Relaxed structures from a DFT study of a Si vacancy near the interface of SiO2 on Si0.75Ge0.25(001) strained to Si

They can include metastable forms and reference structures, such as a clean host or a free molecule. Learned potentials proposed many of the starting structures, and made any amorphous part.

A periodic cell (Ge20H6O69Si112, charge -4), relaxed in r2SCAN:
207
Lattice="10.8886 0 0 0 10.8886 0 0.5327 0.1803 30.2467" pbc="T T T"
O 2.796 8.19 0.147
O 8.318 2.703 0.257
Si 4.406 4.108 0.694
Si 1.654 7.093 0.656
Si 3.917 9.302 0.682
Si 1.295 1.289 0.79
Si 7.25 1.562 0.819
Si 7.476 7.385 0.797
Si 9.16 9.108 0.809
Si 9.437 3.751 0.903
Si 2.805 5.396 1.885
Si 8.342 5.527 2.006
Si 0.099 8.194 2.029
Si 5.573 8.184 1.965
Si 2.805 10.899 2.045
Si 5.68 2.758 2.105
Si 8.288 10.849 2.154
Si 10.905 2.551 2.264
Si 4.19 6.774 3.294
Si 4.209 1.385 3.377
Si 1.483 4.054 3.365
Si 7.019 4.144 3.433
Si 1.468 9.512 3.443
Si 6.837 9.535 3.437
Si 9.706 6.797 3.45
Si 9.615 1.206 3.647
Si 2.822 8.081 4.74
Si 2.856 2.731 4.754
Si 8.336 2.772 4.841
Ge 5.534 5.442 4.768
Ge 0.22 5.465 4.847
Si 8.287 8.204 4.76
Ge 5.5 10.893 4.842
Ge 10.958 10.677 5.012
Ge 1.504 1.344 6.199
Ge 6.915 1.444 6.2
Si 4.166 4.088 6.177
Si 9.668 4.129 6.221
Ge 6.962 6.818 6.175
Si 4.109 9.481 6.169
Ge 1.348 7.03 6.384
Si 9.577 9.266 6.437
Si 2.831 5.494 7.504
Si 5.548 8.203 7.527
Si 8.279 10.897 7.531
Si 0.135 2.752 7.56
Si 5.554 2.809 7.574
Si 8.494 5.65 7.612
Si 2.763 10.783 7.612
Si 10.142 7.499 8.265
Si 1.255 9.279 8.732
Si 4.155 1.389 8.829
Si 7.038 4.189 8.824
Si 9.646 1.378 8.904
Si 1.503 4.124 8.899
Si 4.19 6.841 8.893
Si 6.914 9.564 8.9
Ge 10.898 5.607 10.036
Si 8.463 8.178 9.986
Si 2.885 2.771 10.23
Si 8.331 2.808 10.249
Ge 5.614 5.47 10.243
Si 2.798 8.237 10.202
Ge 11.046 10.831 10.222
Ge 5.505 10.944 10.242
Ge 7.088 6.903 11.544
Ge 1.537 1.386 11.626
Ge 6.917 1.447 11.643
Si 4.247 4.094 11.642
Si 9.742 4.148 11.598
Ge 1.5 6.765 11.581
Si 9.593 9.492 11.566
Si 4.153 9.572 11.624
Si 10.955 8.123 12.923
Si 5.609 8.252 12.893
Si 8.25 10.844 12.935
Si 11.047 2.758 12.98
Si 2.925 5.458 13.007
Si 8.374 5.462 12.999
Si 5.555 2.8 13.109
Si 2.863 10.921 13.088
Si 9.642 1.307 14.197
Si 4.302 6.915 14.283
Si 1.421 9.445 14.262
Si 1.574 4.076 14.352
Si 7.012 4.165 14.418
Si 9.664 6.829 14.427
Si 6.891 9.546 14.366
Si 4.194 1.44 14.514
Si 10.903 10.751 15.545
Si 8.391 2.671 15.633
Si 2.827 8.177 15.633
Ge 11.106 5.444 15.758
Ge 5.787 5.757 15.767
Si 8.291 8.239 15.751
Si 3.035 2.998 15.898
Ge 5.597 10.935 15.859
O 1.072 0.859 16.325
Si 10.086 3.646 16.917
Si 4.225 4.635 17.019
Si 9.425 9.769 17.048
Si 7.323 1.184 17.094
Si 1.834 6.598 17.057
Si 3.98 9.614 17.051
Si 0.814 2.037 17.396
O 2.325 2.643 17.416
Ge 6.959 7.186 17.454
O 3.048 5.635 17.622
O 8.389 10.932 17.635
H 3.067 10.514 17.816
O 5.033 4.021 18.317
H 9.664 3.996 18.291
O 6.828 2.037 18.421
O 1.124 7.238 18.399
O 9.983 8.992 18.414
Si 5.365 8.56 18.561
O 11.217 1.296 18.772
Si 6.332 3.435 19.056
Si 10.648 7.691 19.115
O 7.56 4.499 19.173
O 9.615 6.43 19.199
Si 8.019 6.065 19.351
O 5.952 9.851 19.448
O 4.78 7.547 19.755
Si 10.914 1.276 20.337
O 5.84 3.13 20.567
O 11.072 8.152 20.626
O 9.325 1.211 20.723
Si 5.641 10.421 20.923
O 4.645 0.803 20.994
O 0.649 2.623 20.958
O 7.777 6.351 20.972
O 0.688 10.807 20.953
O 3.254 2.981 21.231
Si 4.589 7.688 21.35
Si 4.723 2.363 21.422
O 1.603 4.985 21.645
Si 10.927 9.451 21.562
O 7.027 10.924 21.573
O 3.067 7.282 21.73
Si 8.59 0.261 21.819
Si 1.79 3.365 21.807
O 4.939 9.221 21.776
O 9.34 9.715 21.81
O 5.544 6.702 22.205
Si 7.044 6.134 22.395
Si 2.345 6.097 22.555
O 7 4.572 22.863
O 5.217 2.547 22.962
O 0.76 9.189 22.98
O 8.749 0.929 23.278
O 1.563 2.855 23.323
O 3.472 5.266 23.368
O 1.335 6.724 23.644
O 7.733 6.971 23.609
Si 6.211 3.509 23.808
H 2.006 3.282 24.064
Si 0.668 8.101 24.165
O 10.029 7.786 24.512
O 7.214 2.557 24.641
Si 8.1 1.202 24.726
O 5.343 4.354 24.884
Si 3.928 5.123 24.905
Si 8.595 7.235 24.956
O 7.19 10.808 25.169
O 1.408 8.666 25.462
O 2.753 4.219 25.569
O 4.066 6.581 25.567
O 9.337 1.455 25.73
O 8.758 5.834 25.763
O 7.952 8.379 25.914
O 5.437 8.836 25.971
H 2.855 10.617 26.133
Si 6.879 9.57 26.191
O 0.764 2.702 26.396
Si 4.544 7.665 26.68
Si 2.143 9.454 26.675
Si 10.16 2.24 26.882
Si 2.037 3.576 26.883
O 9.347 3.612 27.196
Si 8.976 5.195 27.248
O 3.232 8.395 27.284
O 3.124 2.621 27.586
O 5.276 4.164 27.651
O 1.043 9.954 27.738
O 6.915 10.196 27.679
O 1.619 4.791 27.839
O 5.398 6.837 27.777
O 5.376 1.45 27.977
O 7.587 5.362 28.035
O 10.187 6.014 27.956
O 10.337 1.185 28.088
Si 4.577 2.824 28.282
Si 6.013 5.443 28.364
Si 6.14 0.241 28.778
Si 11.038 10.784 28.824
Si 0.575 5.519 28.856
O 1.37 6.734 29.541
O 9.943 9.785 29.458
H 7.741 7.338 29.596
O 5.072 10.205 29.556
O 7.218 0.947 29.728
O 4.446 3.123 29.852
O 10.911 4.414 29.874
O 1.074 0.401 30.018
O 5.77 5.353 29.952
H 2.37 2.484 30.124

A periodic cell (Ge20H6O69Si112, charge -4), relaxed in r2SCAN:
207
Lattice="10.8886 0 0 0 10.8886 0 0.5327 0.1803 30.2467" pbc="T T T"
O 2.839 8.232 0.149
O 8.345 2.746 0.256
Si 4.438 4.152 0.703
Si 1.687 7.147 0.656
Si 3.955 9.345 0.69
Si 1.33 1.342 0.773
Si 7.278 1.608 0.824
Si 7.503 7.434 0.826
Si 9.19 9.157 0.79
Si 9.451 3.807 0.899
Si 2.841 5.455 1.897
Si 2.851 0.068 2.017
Si 8.352 5.56 2.018
Si 5.607 8.241 1.986
Si 0.125 8.25 2.017
Si 5.718 2.813 2.117
Si 8.323 10.887 2.138
Si 0.055 2.63 2.223
Si 4.235 6.827 3.316
Si 4.238 1.438 3.374
Si 1.517 4.1 3.359
Si 9.724 6.856 3.428
Si 1.511 9.582 3.407
Si 7.039 4.2 3.463
Si 6.886 9.586 3.457
Si 9.616 1.331 3.588
Si 2.926 8.218 4.722
Ge 5.537 0.061 4.843
Si 2.895 2.795 4.75
Ge 0.166 5.449 4.813
Ge 5.574 5.506 4.817
Si 8.322 8.226 4.764
Si 8.341 2.828 4.859
Ge 0.13 10.845 4.888
Ge 1.535 1.427 6.188
Ge 6.961 1.454 6.231
Si 4.213 4.116 6.199
Ge 1.57 6.879 6.181
Ge 6.989 6.899 6.246
Si 4.22 9.528 6.235
Si 9.679 4.141 6.279
Si 9.625 9.505 6.262
Si 0.135 2.755 7.597
Si 5.573 2.807 7.596
Si 2.904 5.486 7.588
Si 11.011 8.152 7.593
Si 2.858 10.896 7.568
Si 8.281 10.906 7.609
Si 8.391 5.567 7.671
Si 5.663 8.295 7.673
Si 4.194 1.413 8.895
Si 9.671 1.366 8.946
Si 1.526 4.098 8.921
Si 6.983 4.15 8.939
Si 4.254 6.881 8.949
Si 1.455 9.564 8.915
Si 9.621 7.036 9.118
Si 7.133 9.52 9.127
Si 2.863 2.738 10.299
Si 8.295 2.74 10.302
Ge 10.99 5.436 10.265
Si 2.827 8.214 10.285
Ge 5.534 10.912 10.26
Ge 5.657 5.54 10.359
Ge 10.773 10.656 10.374
Si 8.906 8.815 10.931
Ge 1.445 1.29 11.605
Ge 7.16 7.029 11.648
Ge 6.893 1.387 11.728
Si 4.232 4.097 11.678
Si 9.645 4.073 11.705
Ge 1.475 6.811 11.703
Si 4.16 9.57 11.686
Si 10.696 8.139 12.787
Si 8.228 10.582 12.752
Si 10.996 2.653 13.011
Si 5.549 8.206 12.984
Si 5.506 2.767 13.143
Si 2.885 5.419 13.054
Si 8.295 5.444 13.079
Si 2.778 10.868 13.107
Si 9.528 1.135 14.095
Si 1.276 9.344 14.184
Si 1.51 4.021 14.367
Si 9.652 6.798 14.44
Si 4.233 6.878 14.351
Si 6.851 9.546 14.379
Si 4.131 1.39 14.523
Si 6.958 4.105 14.461
Si 10.839 10.695 15.509
Si 8.334 2.546 15.575
Si 2.709 8.13 15.631
Si 8.237 8.2 15.74
Ge 11.042 5.378 15.79
Ge 5.743 5.711 15.811
Si 2.989 2.954 15.902
Ge 5.526 10.891 15.888
O 1.014 0.807 16.278
Si 10.008 3.545 16.879
Si 4.176 4.582 17.047
Si 3.877 9.572 17.047
Si 9.367 9.728 17.037
Si 7.269 1.131 17.102
Si 1.778 6.532 17.08
Si 0.757 1.97 17.367
O 2.265 2.582 17.403
Ge 6.898 7.184 17.457
O 3.002 5.584 17.649
O 8.331 10.876 17.65
H 2.973 10.466 17.831
H 9.535 3.867 18.245
O 4.974 3.955 18.347
O 6.821 2.02 18.424
O 1.086 7.18 18.429
O 9.966 8.958 18.391
Si 5.29 8.55 18.558
O 11.192 1.232 18.756
Si 6.302 3.404 19.065
Si 10.606 7.66 19.115
O 7.505 4.494 19.177
O 9.565 6.405 19.188
Si 7.966 6.059 19.341
O 5.873 9.849 19.443
O 4.734 7.534 19.764
Si 10.904 1.245 20.322
O 5.84 3.092 20.585
O 11.013 8.13 20.63
O 9.316 1.191 20.716
O 0.654 2.592 20.933
Si 5.611 10.405 20.931
O 4.62 0.789 21.046
O 7.737 6.367 20.964
O 0.676 10.78 20.95
O 3.25 2.985 21.251
Si 4.713 2.353 21.449
Si 4.554 7.676 21.357
Si 10.909 9.432 21.566
O 7.017 10.894 21.555
O 1.575 4.968 21.657
O 3.03 7.276 21.742
Si 8.573 0.257 21.818
Si 1.773 3.347 21.802
O 4.92 9.203 21.791
O 9.333 9.716 21.853
O 5.507 6.686 22.211
Si 7.016 6.143 22.39
Si 2.318 6.083 22.562
O 6.997 4.58 22.859
O 5.21 2.558 22.988
O 0.771 9.166 22.972
O 8.718 0.963 23.264
O 1.535 2.835 23.319
O 3.457 5.263 23.369
O 7.697 6.988 23.607
O 1.317 6.704 23.666
Si 6.209 3.529 23.815
H 1.982 3.267 24.054
Si 0.655 8.091 24.164
O 10.006 7.796 24.484
Si 8.105 1.239 24.724
O 7.215 2.591 24.661
O 5.35 4.389 24.887
Si 3.933 5.153 24.9
Si 8.575 7.256 24.942
O 7.204 10.843 25.178
O 4.08 6.62 25.548
O 1.37 8.659 25.478
O 2.768 4.257 25.587
O 9.355 1.501 25.715
O 8.744 5.86 25.757
O 7.952 8.405 25.91
O 5.444 8.881 25.984
H 2.854 10.612 26.057
Si 6.892 9.605 26.195
O 0.781 2.747 26.404
Si 2.144 9.472 26.649
Si 4.552 7.697 26.671
Si 10.171 2.285 26.872
Si 2.054 3.618 26.897
O 9.361 3.656 27.197
Si 8.99 5.24 27.243
O 3.234 8.422 27.271
O 3.141 2.665 27.607
O 5.309 4.193 27.664
O 1.084 10.02 27.73
O 6.944 10.235 27.683
O 5.404 6.865 27.77
O 1.639 4.833 27.856
O 10.213 6.072 27.926
O 5.386 1.481 27.988
O 10.347 1.229 28.081
O 7.613 5.414 28.054
Si 4.598 2.861 28.295
Si 6.034 5.484 28.368
Si 6.169 0.28 28.78
Si 0.59 5.583 28.846
Si 11.062 10.836 28.811
O 9.976 9.822 29.438
O 1.399 6.784 29.547
H 7.746 7.372 29.632
O 5.118 10.23 29.565
O 7.233 1.005 29.733
O 4.474 3.164 29.868
O 10.895 4.499 29.867
O 1.079 0.459 30.023
O 5.784 5.404 29.958
H 2.398 2.531 30.098

A periodic cell (Ge20H6O69Si112, charge -3, net moment 1 μB), relaxed in r2SCAN:
207
Lattice="10.8886 0 0 0 10.8886 0 0.5327 0.1803 30.2467" pbc="T T T"
O 2.824 8.234 0.159
O 8.336 2.754 0.253
Si 1.683 7.131 0.649
Si 4.451 4.152 0.699
Si 3.946 9.35 0.669
Si 1.309 1.34 0.76
Si 7.274 1.61 0.819
Si 7.483 7.437 0.815
Si 9.173 9.168 0.829
Si 9.446 3.818 0.878
Si 2.856 5.45 1.9
Si 2.846 0.081 2.007
Si 8.346 5.569 2.014
Si 0.119 8.226 2.017
Si 5.593 8.248 1.983
Si 5.728 2.82 2.128
Si 8.316 0.037 2.173
Si 0.042 2.635 2.222
Si 1.521 4.095 3.35
Si 4.261 6.806 3.336
Si 4.24 1.44 3.369
Si 9.719 6.838 3.44
Si 1.487 9.589 3.378
Si 6.866 9.598 3.443
Si 7.045 4.209 3.486
Si 9.612 1.375 3.633
Si 2.878 8.195 4.685
Si 8.277 8.217 4.749
Ge 5.533 0.07 4.841
Si 2.907 2.797 4.753
Ge 0.151 5.409 4.814
Si 8.382 2.912 4.947
Ge 5.64 5.541 4.874
Ge 0.128 10.845 4.878
Ge 1.531 1.419 6.171
Ge 6.957 1.478 6.221
Si 4.243 4.116 6.194
Ge 1.517 6.879 6.161
Si 4.15 9.53 6.156
Si 9.633 9.464 6.214
Si 9.656 4.299 6.433
Ge 7.156 6.836 6.362
Si 2.853 5.449 7.544
Si 5.545 8.202 7.5
Si 8.29 10.88 7.546
Si 11.014 2.749 7.559
Si 5.636 2.859 7.624
Si 10.783 7.937 7.593
Si 2.811 10.856 7.555
Si 8.961 6.104 8.185
Si 4.205 1.397 8.836
Si 7.155 4.279 8.833
Si 1.371 9.404 8.8
Si 9.631 1.372 8.908
Si 1.501 4.066 8.917
Si 4.21 6.826 8.894
Si 6.91 9.509 8.89
Ge 10.776 5.428 10.03
Si 8.295 7.923 9.95
Si 2.874 2.707 10.243
Ge 5.578 5.391 10.25
Si 2.787 8.162 10.222
Ge 10.955 10.786 10.244
Ge 5.503 10.89 10.24
Si 8.272 2.76 10.26
Ge 1.396 6.697 11.527
Si 9.514 9.315 11.474
Ge 1.501 1.318 11.621
Si 9.678 4.038 11.646
Ge 6.965 6.826 11.625
Si 4.121 9.53 11.624
Ge 6.885 1.386 11.658
Si 4.203 4.037 11.652
Si 10.893 8.05 12.91
Si 5.522 8.198 12.937
Si 8.209 10.725 12.88
Si 11.013 2.669 13.001
Si 2.844 5.4 12.974
Si 8.315 5.394 13.019
Si 5.516 2.745 13.117
Si 2.825 10.864 13.088
Si 9.585 1.202 14.168
Si 1.373 9.377 14.242
Si 4.217 6.84 14.29
Si 1.532 4.016 14.352
Si 6.962 4.099 14.438
Si 9.615 6.762 14.432
Si 6.848 9.489 14.366
Si 4.156 1.383 14.514
Si 10.863 10.691 15.535
Si 8.347 2.586 15.612
Si 2.768 8.112 15.638
Si 8.237 8.177 15.749
Ge 11.059 5.375 15.76
Ge 5.737 5.704 15.773
Si 3.003 2.944 15.893
Ge 5.558 10.881 15.859
O 1.031 0.803 16.307
Si 10.036 3.569 16.898
Si 4.187 4.574 17.029
Si 3.931 9.562 17.041
Si 9.377 9.713 17.039
Si 7.281 1.129 17.097
Si 1.788 6.531 17.066
Si 0.776 1.977 17.386
O 2.284 2.587 17.399
Ge 6.907 7.145 17.457
O 3.004 5.57 17.622
O 8.347 10.873 17.629
H 3.014 10.477 17.78
H 9.586 3.913 18.264
O 4.997 3.964 18.323
O 6.802 1.996 18.415
O 1.087 7.179 18.403
O 9.959 8.938 18.386
Si 5.319 8.533 18.568
O 11.193 1.248 18.765
Si 6.306 3.391 19.061
Si 10.612 7.646 19.115
O 7.527 4.463 19.162
O 9.577 6.387 19.181
Si 7.982 6.027 19.346
O 5.902 9.833 19.44
O 4.743 7.52 19.757
Si 10.906 1.242 20.337
O 5.832 3.091 20.574
O 11.029 8.121 20.618
O 9.317 1.181 20.717
O 0.653 2.587 20.949
Si 5.623 10.396 20.928
O 0.68 10.769 20.942
O 4.631 0.779 21.02
O 7.744 6.336 20.957
O 3.25 2.966 21.248
Si 4.714 2.34 21.445
Si 4.56 7.663 21.356
Si 10.916 9.421 21.563
O 7.022 10.886 21.557
O 1.584 4.958 21.661
O 3.037 7.261 21.734
Si 8.58 0.241 21.822
Si 1.779 3.337 21.815
O 4.922 9.194 21.777
O 9.336 9.698 21.834
O 5.52 6.677 22.202
Si 7.024 6.124 22.39
Si 2.326 6.074 22.567
O 6.997 4.562 22.855
O 5.218 2.537 22.979
O 0.774 9.155 22.966
O 8.734 0.936 23.268
O 1.547 2.824 23.329
O 3.469 5.257 23.371
O 7.713 6.972 23.596
O 1.325 6.698 23.666
Si 6.213 3.509 23.813
H 1.997 3.251 24.066
Si 0.66 8.085 24.166
O 10.012 7.791 24.49
Si 8.112 1.219 24.725
O 7.223 2.57 24.652
O 5.354 4.365 24.886
Si 3.94 5.135 24.904
Si 8.58 7.241 24.939
O 7.208 10.824 25.175
O 1.381 8.66 25.471
O 2.772 4.232 25.58
O 4.088 6.598 25.559
O 9.36 1.485 25.716
O 8.749 5.842 25.748
O 7.943 8.382 25.907
O 5.437 8.874 25.99
H 2.837 10.617 26.115
Si 6.891 9.589 26.193
O 0.786 2.724 26.419
Si 4.55 7.686 26.677
Si 2.132 9.455 26.668
Si 10.173 2.267 26.877
Si 2.061 3.601 26.896
O 9.364 3.641 27.2
Si 8.995 5.226 27.235
O 3.226 8.401 27.278
O 3.149 2.656 27.615
O 5.312 4.192 27.666
O 1.046 9.964 27.748
O 6.952 10.225 27.681
O 1.651 4.827 27.845
O 5.41 6.865 27.779
O 10.218 6.061 27.915
O 5.403 1.483 27.987
O 10.337 1.206 28.085
O 7.621 5.411 28.051
Si 4.607 2.858 28.297
Si 6.042 5.481 28.365
Si 6.175 0.272 28.771
Si 0.597 5.572 28.829
Si 11.045 10.812 28.818
O 1.398 6.773 29.54
O 9.952 9.825 29.48
O 5.111 10.225 29.546
H 7.756 7.397 29.613
O 7.235 0.983 29.743
O 4.487 3.156 29.873
O 10.904 4.486 29.852
O 1.084 0.44 30.013
O 5.802 5.4 29.959
H 2.382 2.536 30.093

A periodic cell (Ge20H6O69Si112, charge -3, net moment 1 μB), relaxed in r2SCAN:
207
Lattice="10.8886 0 0 0 10.8886 0 0.5327 0.1803 30.2467" pbc="T T T"
O 2.787 8.202 0.157
O 8.308 2.713 0.259
Si 1.638 7.105 0.641
Si 4.388 4.123 0.688
Si 3.91 9.315 0.673
Si 1.268 1.29 0.769
Si 7.235 1.572 0.805
Si 7.427 7.389 0.806
Si 9.124 9.111 0.792
Si 9.42 3.778 0.88
Si 2.79 5.419 1.889
Si 2.799 0.03 2.022
Si 8.308 5.533 2.004
Si 0.074 8.2 2.009
Si 5.54 8.2 1.994
Si 5.667 2.772 2.095
Si 8.269 10.856 2.137
Si 10.901 2.598 2.233
Si 4.151 6.783 3.333
Si 4.193 1.405 3.365
Si 1.472 4.078 3.366
Si 6.982 4.162 3.437
Si 9.679 6.81 3.432
Si 1.444 9.541 3.404
Si 6.825 9.553 3.444
Si 9.584 1.267 3.59
Si 2.856 2.762 4.752
Si 8.305 2.787 4.83
Ge 0.125 5.42 4.83
Ge 5.528 5.471 4.793
Si 2.776 8.135 4.76
Si 8.263 8.198 4.759
Ge 5.481 10.911 4.831
Ge 0.086 10.785 4.916
Ge 1.501 1.385 6.187
Ge 6.893 1.452 6.191
Si 4.16 4.105 6.19
Ge 6.994 6.795 6.219
Si 4.12 9.488 6.173
Si 9.607 4.115 6.258
Ge 1.346 6.899 6.328
Si 9.585 9.426 6.291
Si 5.557 8.193 7.527
Si 8.267 10.923 7.53
Si 5.553 2.813 7.584
Si 11.01 2.756 7.568
Si 2.813 5.464 7.569
Si 2.793 10.831 7.577
Si 8.559 5.678 7.708
Si 10.528 7.93 7.91
Si 4.184 1.376 8.849
Si 7.054 4.178 8.823
Si 1.349 9.418 8.835
Si 9.64 1.382 8.914
Si 4.199 6.839 8.907
Si 6.976 9.51 8.885
Si 1.459 4.113 8.95
Si 8.62 8.103 9.893
Ge 10.781 5.588 10.06
Si 2.898 2.761 10.247
Ge 5.637 5.463 10.247
Ge 5.546 10.894 10.24
Si 8.324 2.794 10.269
Si 2.802 8.193 10.251
Ge 11.024 10.87 10.281
Ge 7.159 6.894 11.506
Si 4.267 4.087 11.648
Si 9.754 4.092 11.64
Ge 1.467 6.706 11.587
Si 9.602 9.447 11.561
Si 4.177 9.542 11.634
Ge 1.572 1.378 11.657
Ge 6.923 1.418 11.653
Si 10.968 8.1 12.938
Si 5.645 8.213 12.879
Si 8.26 10.81 12.929
Si 11.068 2.718 13.019
Si 2.937 5.439 13.014
Si 8.383 5.437 13.006
Si 5.566 2.783 13.117
Si 2.892 10.894 13.1
Si 9.647 1.267 14.208
Si 4.329 6.885 14.281
Si 1.442 9.419 14.269
Si 1.593 4.058 14.37
Si 7.022 4.147 14.43
Si 9.671 6.806 14.436
Si 6.902 9.521 14.364
Si 4.21 1.424 14.523
Si 8.404 2.65 15.638
Si 2.854 8.147 15.63
Si 10.924 10.729 15.556
Ge 11.118 5.424 15.766
Ge 5.801 5.735 15.783
Si 8.293 8.217 15.757
Si 3.05 2.976 15.916
Ge 5.614 10.915 15.857
O 1.086 0.851 16.321
Si 10.098 3.625 16.924
Si 4.238 4.614 17.034
Si 3.993 9.598 17.043
Si 7.333 1.169 17.1
Si 1.847 6.578 17.065
Si 9.432 9.75 17.051
Si 0.825 2.016 17.407
O 2.338 2.62 17.427
Ge 6.965 7.171 17.467
O 3.057 5.612 17.628
O 8.401 10.915 17.633
H 3.07 10.504 17.786
O 5.047 4.007 18.329
H 9.666 3.977 18.294
O 6.836 2.022 18.42
O 1.134 7.227 18.398
O 9.994 8.97 18.405
Si 5.367 8.553 18.567
O 0.333 1.265 18.771
Si 6.347 3.418 19.068
Si 10.659 7.676 19.122
O 7.575 4.481 19.176
O 9.626 6.415 19.2
Si 8.032 6.046 19.358
O 5.951 9.846 19.448
O 4.766 7.543 19.748
Si 10.921 1.263 20.34
O 5.857 3.109 20.575
O 11.077 8.146 20.628
O 9.331 1.2 20.722
O 0.659 2.616 20.94
Si 5.642 10.414 20.926
O 4.645 0.795 20.999
O 7.779 6.345 20.971
O 0.695 10.797 20.963
O 3.262 2.985 21.219
Si 4.579 7.681 21.346
Si 4.725 2.356 21.427
O 1.599 4.979 21.645
Si 10.931 9.443 21.571
O 7.031 10.915 21.57
O 3.056 7.279 21.728
Si 8.593 0.254 21.821
Si 1.796 3.359 21.797
O 4.939 9.211 21.773
O 9.344 9.708 21.814
O 5.534 6.686 22.186
Si 7.034 6.129 22.391
Si 2.34 6.092 22.556
O 6.995 4.569 22.861
O 5.209 2.546 22.968
O 0.758 9.176 22.991
O 8.749 0.929 23.278
O 1.571 2.838 23.309
O 3.473 5.264 23.363
O 7.708 6.975 23.606
O 1.338 6.716 23.655
Si 6.205 3.51 23.809
H 2.014 3.264 24.05
Si 0.656 8.085 24.174
O 10.015 7.76 24.503
O 7.211 2.559 24.642
Si 8.094 1.204 24.721
O 5.34 4.356 24.888
Si 3.924 5.123 24.9
Si 8.575 7.232 24.949
O 7.18 10.811 25.16
O 1.368 8.652 25.488
O 2.747 4.219 25.563
O 4.056 6.581 25.568
O 9.323 1.453 25.737
O 8.719 5.83 25.76
O 7.944 8.383 25.91
O 5.427 8.84 25.968
H 2.822 10.614 26.121
Si 6.87 9.574 26.178
O 0.749 2.708 26.396
Si 4.533 7.67 26.675
Si 2.124 9.45 26.679
Si 10.146 2.245 26.881
Si 2.023 3.585 26.872
O 9.335 3.617 27.205
Si 8.957 5.199 27.242
O 3.224 8.401 27.285
O 3.104 2.632 27.59
O 5.267 4.168 27.661
O 6.905 10.207 27.668
O 1.607 4.805 27.828
O 5.389 6.844 27.778
O 1.047 9.958 27.768
O 10.171 6.034 27.936
O 5.35 1.457 27.991
O 10.329 1.19 28.094
O 7.58 5.368 28.056
Si 4.554 2.835 28.285
Si 6.002 5.453 28.363
Si 6.132 0.247 28.764
Si 0.56 5.54 28.829
Si 11.008 10.78 28.825
O 9.904 9.771 29.442
O 1.359 6.749 29.529
H 7.678 7.348 29.609
O 5.08 10.2 29.557
O 7.208 0.959 29.718
O 4.409 3.142 29.857
O 10.886 4.448 29.859
O 5.749 5.37 29.955
O 0.993 0.382 30.072
H 2.34 2.444 30.059
